Relaxed structures: P4/mmm CoPt(100) on Ia-3 Y2O3(110)

8 cells of CoPt(100) on 1 of Y2O3(110), with [01-1] along [1-1-1]; the film is strained by +0.8% and −1.0% in the plane and +0.1% along its normal. The learned potential PET-MAD placed the film on the substrate, for up to three pairs of terminations. DFT then relaxed up to 6 Å on each side of the interface, with the rest of the substrate held and the rest of the film rigid, and the same atoms of each slab alone.

The strained slab of P4/mmm CoPt(100) alone (40 Co and 40 Pt atoms), relaxed in r2SCAN+rVV10:
80
Lattice="9.167 0 0 -3.0557 8.6428 0 0 0 25.6" pbc="T T F"
Co 0.686 1.02 7.047
Co 5.269 1.019 7.045
Co 2.214 3.18 7.045
Co 6.798 3.18 7.047
Co -0.842 5.341 7.045
Co 3.742 5.341 7.047
Co 0.686 7.502 7.047
Co 5.269 7.501 7.045
Pt 2.982 1.025 8.079
Pt 7.564 1.023 8.081
Pt -0.074 3.186 8.079
Pt 4.508 3.183 8.081
Pt 1.452 5.344 8.081
Pt 6.038 5.347 8.079
Pt -1.603 7.505 8.081
Pt 2.982 7.508 8.079
Co 0.687 1.021 9.507
Co 5.269 1.019 9.52
Co 2.213 3.179 9.52
Co 6.799 3.182 9.507
Co -0.842 5.34 9.52
Co 3.743 5.343 9.507
Co 0.687 7.503 9.507
Co 5.269 7.501 9.52
Pt 2.98 1.023 10.812
Pt 7.565 1.025 10.813
Pt -0.075 3.184 10.812
Pt 4.509 3.186 10.813
Pt 1.454 5.346 10.813
Pt 6.036 5.344 10.812
Pt -1.602 7.507 10.813
Pt 2.98 7.505 10.812
Co 0.689 1.023 12.132
Co 5.272 1.023 12.132
Co 2.216 3.184 12.132
Co 6.8 3.184 12.132
Co -0.839 5.345 12.132
Co 3.744 5.345 12.132
Co 0.689 7.505 12.132
Co 5.272 7.505 12.132
Pt 2.98 1.023 13.468
Pt 7.564 1.023 13.468
Pt -0.075 3.184 13.468
Pt 4.508 3.184 13.468
Pt 1.452 5.345 13.468
Pt 6.036 5.345 13.468
Pt -1.603 7.505 13.468
Pt 2.98 7.505 13.468
Co 0.689 1.023 14.805
Co 5.272 1.023 14.805
Co 2.216 3.184 14.805
Co 6.8 3.184 14.805
Co -0.839 5.345 14.805
Co 3.744 5.345 14.805
Co 0.689 7.505 14.805
Co 5.272 7.505 14.805
Pt 2.98 1.023 16.142
Pt 7.564 1.023 16.142
Pt -0.075 3.184 16.142
Pt 4.508 3.184 16.142
Pt 1.452 5.345 16.142
Pt 6.036 5.345 16.142
Pt -1.603 7.505 16.142
Pt 2.98 7.505 16.142
Co 0.689 1.023 17.479
Co 5.272 1.023 17.479
Co 2.216 3.184 17.479
Co 6.8 3.184 17.479
Co -0.839 5.345 17.479
Co 3.744 5.345 17.479
Co 0.689 7.505 17.479
Co 5.272 7.505 17.479
Pt 2.98 1.023 18.816
Pt 7.564 1.023 18.816
Pt -0.075 3.184 18.816
Pt 4.508 3.184 18.816
Pt 1.452 5.345 18.816
Pt 6.036 5.345 18.816
Pt -1.603 7.505 18.816
Pt 2.98 7.505 18.816

The interface (40 Co, 60 O, 40 Pt and 40 Y atoms), relaxed in r2SCAN+rVV10:
180
Lattice="9.167 0 0 -3.0557 8.6428 0 0 0 44.8" pbc="T T F"
O 5.155 0.825 6.992
Y 1.737 5.123 7.039
O 5.423 8.007 7.005
O 3.927 5.138 7.079
Y 4.38 2.929 7.24
O -0.431 5.522 7.202
O 2.05 3.072 7.325
Y -1.753 7.263 7.253
Y 7.308 1.183 7.413
O 6.492 3.27 7.387
Y 4.395 6.605 8.617
O -0.757 8.548 8.618
O 2.039 6.404 8.748
O -0.489 2.272 8.902
Y -1.496 4.283 8.868
Y 1.501 8.625 8.935
O 6.604 6.33 9.024
Y 1.686 2.013 9.22
O 6.793 0.095 9.271
O 4.019 2.173 9.264
Y -1.328 7.403 10.634
O 6.594 3.25 10.682
O 4.067 5.609 10.661
Y 7.82 1.367 10.845
O -0.473 5.261 10.765
O 2.052 3.471 10.931
Y 1.728 5.679 10.864
O 0.85 0.788 11.02
O 0.835 7.836 11.007
Y 4.398 3.394 11.085
O 3.917 8.638 12.395
Y 7.441 4.462 12.471
O -2.329 6.713 12.476
O 3.783 1.839 12.632
Y 1.528 2.161 12.714
Y 4.583 6.482 12.714
O -0.727 2.482 12.795
O 5.25 4.326 13.033
O 2.329 6.251 12.952
Y 1.726 8.502 12.957
Y 7.838 0.94 14.342
O 2.194 3.515 14.421
O -0.862 5.123 14.43
O 0.994 0.853 14.503
Y 4.385 2.96 14.585
Y -1.726 7.282 14.585
O 5.638 1.08 14.749
O 5.117 7.377 14.74
O 0.473 7.704 14.667
Y 1.329 5.542 14.828
O 5.385 4.231 16.137
O 8.173 2.119 16.218
Y 1.329 2.301 16.213
O 2.583 6.624 16.375
Y 4.583 0 16.456
O 3.529 2.018 16.538
Y -1.528 4.321 16.456
Y 4.782 6.342 16.7
O -2.061 6.524 16.694
O 0.727 4.412 16.776
Y 4.782 3.101 18.084
O 5.638 0.939 18.245
O 0.994 1.265 18.172
O 0.473 7.563 18.164
Y 7.838 1.361 18.327
Y 1.726 5.683 18.327
O 5.117 7.789 18.41
O 6.973 3.52 18.483
O 3.917 5.128 18.491
Y -1.726 7.703 18.571
O 3.778 2.394 19.943
O 0.849 4.333 19.874
Y 4.374 0.144 19.95
O 6.847 6.169 20.132
Y 1.526 2.17 20.173
Y 4.591 6.485 20.201
O 2.332 6.813 20.279
O 8.441 1.922 20.429
Y -1.323 4.188 20.427
O 2.186 0.008 20.555
Y 1.74 5.288 21.842
O 5.226 0.807 21.892
O 5.258 7.8 21.945
Y 4.402 2.988 22.044
O 4.042 5.185 21.968
Y -1.731 7.285 22.142
O 2.055 3.095 22.158
O 6.619 3.381 22.161
O -0.46 5.408 22.245
Y 7.416 1.187 22.306
O 2.097 6.447 23.727
Y 4.381 6.594 23.71
O -0.809 8.593 23.713
O -0.504 2.24 23.814
Y -1.443 4.293 23.872
Y 1.47 8.612 23.896
Y 1.692 2.04 24.028
O 3.967 2.179 24.027
O 6.536 6.145 23.955
O 6.763 0.024 24.107
Co 2.036 6.123 25.69
Co 8.412 2.087 25.815
Co 6.837 6.505 25.844
Co -0.836 8.482 25.84
Co 3.957 2.207 25.926
Co 6.913 0.058 25.951
Co 5.326 4.274 26.008
Co 0.71 4.17 26.185
Pt 1.586 2.01 27.037
Pt 7.581 4.257 27.027
Pt -0.067 6.4 27.022
Pt 4.47 6.432 26.962
Pt 1.486 8.533 26.986
Pt 6.129 2.1 27.114
Pt 3.024 4.249 27.053
Pt 6.085 8.566 27.074
Co -0.743 2.113 28.437
Co 3.826 2.069 28.428
Co 2.25 6.415 28.412
Co 6.816 6.412 28.402
Co 3.78 8.553 28.417
Co 5.318 4.251 28.51
Co -0.781 8.561 28.459
Co 0.741 4.248 28.56
Pt 4.561 6.427 29.744
Pt 1.518 8.578 29.749
Pt 1.532 2.088 29.77
Pt 6.112 2.081 29.782
Pt 3.043 4.258 29.767
Pt 7.615 4.268 29.766
Pt -0.026 6.426 29.758
Pt 6.089 8.578 29.769
Co 3.805 2.096 31.088
Co 8.388 2.096 31.088
Co 0.749 4.256 31.088
Co 5.333 4.256 31.088
Co 2.277 6.417 31.088
Co 6.861 6.417 31.088
Co -0.779 8.578 31.088
Co 3.805 8.578 31.088
Pt 1.513 2.096 32.425
Pt 6.097 2.096 32.425
Pt 3.041 4.256 32.425
Pt 7.624 4.256 32.425
Pt -0.015 6.417 32.425
Pt 4.569 6.417 32.425
Pt 1.513 8.578 32.425
Pt 6.097 8.578 32.425
Co 3.805 2.096 33.762
Co 8.388 2.096 33.762
Co 0.749 4.256 33.762
Co 5.333 4.256 33.762
Co 2.277 6.417 33.762
Co 6.861 6.417 33.762
Co -0.779 8.578 33.762
Co 3.805 8.578 33.762
Pt 1.513 2.096 35.098
Pt 6.097 2.096 35.098
Pt 3.041 4.256 35.098
Pt 7.624 4.256 35.098
Pt -0.015 6.417 35.098
Pt 4.569 6.417 35.098
Pt 1.513 8.578 35.098
Pt 6.097 8.578 35.098
Co 3.805 2.096 36.435
Co 8.388 2.096 36.435
Co 0.749 4.256 36.435
Co 5.333 4.256 36.435
Co 2.277 6.417 36.435
Co 6.861 6.417 36.435
Co -0.779 8.578 36.435
Co 3.805 8.578 36.435
Pt 1.513 2.096 37.772
Pt 6.097 2.096 37.772
Pt 3.041 4.256 37.772
Pt 7.624 4.256 37.772
Pt -0.015 6.417 37.772
Pt 4.569 6.417 37.772
Pt 1.513 8.578 37.772
Pt 6.097 8.578 37.772

The interface (40 Co, 60 O, 40 Pt and 40 Y atoms), relaxed in r2SCAN+rVV10:
180
Lattice="9.167 0 0 -3.0557 8.6428 0 0 0 44.8" pbc="T T F"
O 0.858 4.26 6.826
O 3.828 2.338 6.889
Y 4.315 0.217 7.015
O 6.652 5.924 7.045
O 2.449 6.985 7.087
Y 1.542 2.227 7.194
Y 4.61 6.529 7.222
O 2.268 0.02 7.434
O -0.659 1.963 7.397
Y -1.24 4.171 7.369
Y 1.724 5.346 8.536
O 5.252 0.819 8.835
O 4.039 5.229 8.813
Y -1.715 7.266 8.846
O 5.252 7.834 8.77
Y 4.409 2.998 8.925
O 2.087 3.108 9.112
O 6.603 3.384 9.067
O -0.465 5.402 9.069
Y 7.477 1.26 9.173
O -0.732 8.544 10.482
O 2.057 6.441 10.557
Y 4.379 6.633 10.603
O -0.462 2.312 10.749
Y 4.58 0.002 10.835
Y -1.515 4.332 10.821
O 6.586 6.342 10.883
O 6.852 0.077 11.145
Y 1.736 2.026 11.052
O 4.054 2.213 11.053
Y -1.329 7.422 12.442
O 6.584 3.242 12.521
O 4.05 5.587 12.53
O -0.473 5.26 12.603
Y 7.838 1.361 12.685
Y 1.726 5.683 12.685
O 0.862 0.806 12.849
O 2.061 3.468 12.768
O 0.861 7.841 12.841
Y 4.385 3.381 12.929
O 3.917 8.638 14.237
Y 7.441 4.462 14.313
O -2.329 6.713 14.319
O 3.783 1.839 14.475
Y 1.528 2.161 14.557
O -0.727 2.482 14.638
Y 4.583 6.482 14.557
O 2.329 6.251 14.794
Y 1.726 8.502 14.8
O 5.25 4.326 14.876
Y 7.838 0.94 16.185
O 0.994 0.853 16.345
O 2.194 3.515 16.264
O -0.862 5.123 16.272
Y 4.385 2.96 16.428
Y -1.726 7.282 16.428
O 0.473 7.704 16.51
O 5.638 1.08 16.592
O 5.117 7.377 16.583
Y 1.329 5.542 16.671
O 5.385 4.231 17.98
O 8.173 2.119 18.061
Y 1.329 2.301 18.056
O 2.583 6.624 18.218
Y 4.583 0 18.299
Y -1.528 4.321 18.299
O 3.529 2.018 18.38
Y 4.782 6.342 18.542
O -2.061 6.524 18.537
O 0.727 4.412 18.618
Y 4.786 3.095 19.925
O 1.001 1.248 19.997
O 0.474 7.567 20.022
O 5.637 0.926 20.096
Y 7.832 1.345 20.142
Y 1.733 5.688 20.17
O 6.971 3.521 20.312
O 3.913 5.116 20.334
O 5.11 7.779 20.259
Y -1.733 7.7 20.399
O 0.879 4.337 21.738
Y 4.397 0.123 21.829
O 3.801 2.371 21.797
Y 1.538 2.171 22.013
O 6.833 6.199 21.966
Y 4.566 6.444 22.084
O 2.327 6.799 22.125
O 8.463 1.919 22.221
Y -1.335 4.198 22.266
O 2.198 0.016 22.383
O 5.323 0.825 23.75
Y 1.699 5.286 23.672
O 5.253 7.785 23.741
O 6.597 3.316 23.83
O 3.984 5.119 23.764
Y 4.379 2.941 23.89
O 2.072 3.082 23.94
O -0.5 5.505 23.907
Y -1.728 7.347 23.862
Y 7.486 1.176 24.02
Pt 3.801 5.314 25.926
Pt 5.22 7.529 25.933
Pt 5.258 0.937 25.958
Pt 0.688 1.011 25.98
Pt 2.128 3.16 26.008
Pt 6.742 3.251 25.966
Pt -0.776 5.32 25.983
Pt 0.663 7.522 25.989
Co 2.943 1.002 27.313
Co 7.553 1.041 27.28
Co -0.12 3.141 27.346
Co 4.469 3.141 27.279
Co 1.472 5.349 27.282
Co 6.051 5.368 27.317
Co -1.632 7.483 27.263
Co 2.948 7.451 27.324
Pt 0.675 0.998 28.65
Pt 5.25 0.999 28.583
Pt 2.196 3.163 28.615
Pt 6.776 3.169 28.587
Pt -0.859 5.325 28.603
Pt 3.733 5.324 28.569
Pt 0.649 7.493 28.644
Pt 5.25 7.492 28.574
Co 7.538 1.004 29.945
Co 1.437 5.323 29.944
Co 2.967 1.011 29.979
Co -0.099 3.174 29.971
Co 4.492 3.167 29.956
Co 6.013 5.327 29.969
Co -1.637 7.475 29.975
Co 2.967 7.486 29.963
Pt 0.67 1.006 31.28
Pt 5.254 1.006 31.28
Pt 2.198 3.167 31.28
Pt 6.781 3.167 31.28
Pt -0.858 5.328 31.28
Pt 3.726 5.328 31.28
Pt 0.67 7.488 31.28
Pt 5.253 7.488 31.28
Co 2.962 1.006 32.617
Co 7.545 1.006 32.617
Co -0.094 3.167 32.617
Co 4.49 3.167 32.617
Co 1.434 5.328 32.617
Co 6.018 5.328 32.617
Co -1.622 7.488 32.617
Co 2.962 7.488 32.617
Pt 0.67 1.006 33.953
Pt 5.254 1.006 33.953
Pt 2.198 3.167 33.953
Pt 6.781 3.167 33.953
Pt -0.858 5.328 33.953
Pt 3.726 5.328 33.953
Pt 0.67 7.488 33.953
Pt 5.253 7.488 33.953
Co 2.962 1.006 35.29
Co 7.545 1.006 35.29
Co -0.094 3.167 35.29
Co 4.49 3.167 35.29
Co 1.434 5.328 35.29
Co 6.018 5.328 35.29
Co -1.622 7.488 35.29
Co 2.962 7.488 35.29
Pt 0.67 1.006 36.627
Pt 5.254 1.006 36.627
Pt 2.198 3.167 36.627
Pt 6.781 3.167 36.627
Pt -0.858 5.328 36.627
Pt 3.726 5.328 36.627
Pt 0.67 7.488 36.627
Pt 5.253 7.488 36.627
Co 2.962 1.006 37.964
Co 7.545 1.006 37.964
Co -0.094 3.167 37.964
Co 4.49 3.167 37.964
Co 1.434 5.328 37.964
Co 6.018 5.328 37.964
Co -1.622 7.488 37.964
Co 2.962 7.488 37.964

The strained slab of P4/mmm CoPt(100) alone (40 Co and 40 Pt atoms), relaxed in r2SCAN+rVV10:
80
Lattice="9.167 0 0 -3.0557 8.6428 0 0 0 25.6" pbc="T T F"
Pt 0.668 1.005 6.852
Pt 5.252 1.005 6.852
Pt 2.196 3.166 6.852
Pt 6.78 3.166 6.852
Pt -0.86 5.326 6.852
Pt 3.724 5.326 6.852
Pt 0.668 7.487 6.852
Pt 5.252 7.487 6.852
Co 2.96 1.004 8.133
Co 7.543 1.004 8.133
Co -0.096 3.165 8.133
Co 4.487 3.165 8.133
Co 1.432 5.326 8.133
Co 6.015 5.326 8.133
Co -1.624 7.486 8.133
Co 2.96 7.486 8.133
Pt 0.668 1.005 9.48
Pt 5.252 1.005 9.48
Pt 2.196 3.166 9.48
Pt 6.78 3.166 9.48
Pt -0.86 5.326 9.48
Pt 3.724 5.326 9.48
Pt 0.668 7.487 9.48
Pt 5.252 7.487 9.48
Co 2.961 1.006 10.848
Co 7.545 1.006 10.848
Co -0.095 3.167 10.848
Co 4.489 3.167 10.848
Co 1.433 5.328 10.848
Co 6.017 5.328 10.848
Co -1.622 7.488 10.848
Co 2.961 7.488 10.848
Pt 0.669 1.006 12.132
Pt 5.253 1.006 12.132
Pt 2.197 3.167 12.132
Pt 6.781 3.167 12.132
Pt -0.859 5.328 12.132
Pt 3.725 5.328 12.132
Pt 0.669 7.488 12.132
Pt 5.253 7.488 12.132
Co 2.961 1.006 13.468
Co 7.545 1.006 13.468
Co -0.095 3.167 13.468
Co 4.489 3.167 13.468
Co 1.433 5.328 13.468
Co 6.017 5.328 13.468
Co -1.623 7.488 13.468
Co 2.961 7.488 13.468
Pt 0.669 1.006 14.805
Pt 5.253 1.006 14.805
Pt 2.197 3.167 14.805
Pt 6.781 3.167 14.805
Pt -0.859 5.328 14.805
Pt 3.725 5.328 14.805
Pt 0.669 7.488 14.805
Pt 5.253 7.488 14.805
Co 2.961 1.006 16.142
Co 7.545 1.006 16.142
Co -0.095 3.167 16.142
Co 4.489 3.167 16.142
Co 1.433 5.328 16.142
Co 6.017 5.328 16.142
Co -1.623 7.488 16.142
Co 2.961 7.488 16.142
Pt 0.669 1.006 17.479
Pt 5.253 1.006 17.479
Pt 2.197 3.167 17.479
Pt 6.781 3.167 17.479
Pt -0.859 5.328 17.479
Pt 3.725 5.328 17.479
Pt 0.669 7.488 17.479
Pt 5.253 7.488 17.479
Co 2.961 1.006 18.816
Co 7.545 1.006 18.816
Co -0.095 3.167 18.816
Co 4.489 3.167 18.816
Co 1.433 5.328 18.816
Co 6.017 5.328 18.816
Co -1.623 7.488 18.816
Co 2.961 7.488 18.816
